Relaxed surfaces of AlP (Pbca)

Miller indices refer to the conventional cell with roughly a = 7.7 Å, b = 6.8 Å, c = 6.5 Å. A slab's termination, or an adsorbate's site, needn't be the most stable one. Unless it was free, the lattice is the bulk crystal's, which may come from another functional.

A (100) slab (24 Al and 24 P atoms), relaxed in r2SCAN+rVV10 with the first 16 atoms held:
48
Lattice="6.5481 0 0 0 6.7458 0 0 0 35.0402" pbc="T T F"
Al 2.175 0.587 14.68
P 4.559 0.611 14.684
P 1.285 2.762 14.684
Al 5.449 2.786 14.68
Al 2.175 3.96 16.5
P 4.559 3.984 16.496
P 1.285 6.134 16.496
Al 5.449 6.159 16.5
Al 1.099 0.587 18.54
P 5.263 0.611 18.544
P 1.989 2.762 18.544
Al 4.373 2.786 18.54
Al 1.099 3.96 20.36
P 5.263 3.984 20.356
P 1.989 6.134 20.356
Al 4.373 6.159 20.36
P 4.57 0.532 6.806
P 1.296 2.841 6.806
Al 2.385 0.922 7.425
Al 5.659 2.451 7.425
Al 2.147 3.918 8.704
Al 5.421 6.201 8.704
P 4.557 4.003 8.764
P 1.283 6.116 8.764
Al 1.082 0.573 10.827
P 5.25 0.616 10.8
P 1.976 2.757 10.8
Al 4.356 2.8 10.827
Al 1.1 3.951 12.631
P 5.261 3.99 12.638
P 1.987 6.128 12.638
Al 4.374 6.168 12.631
Al 2.174 0.578 22.409
P 4.561 0.617 22.403
P 1.287 2.755 22.403
Al 5.449 2.795 22.409
Al 2.192 3.946 24.213
P 4.572 3.989 24.24
P 1.298 6.129 24.24
Al 5.466 6.173 24.213
Al 1.127 0.545 26.336
P 5.265 0.63 26.276
P 1.991 2.743 26.276
Al 4.401 2.828 26.336
Al 0.889 4.295 27.615
Al 4.163 5.824 27.615
P 5.253 3.904 28.234
P 1.979 6.214 28.234
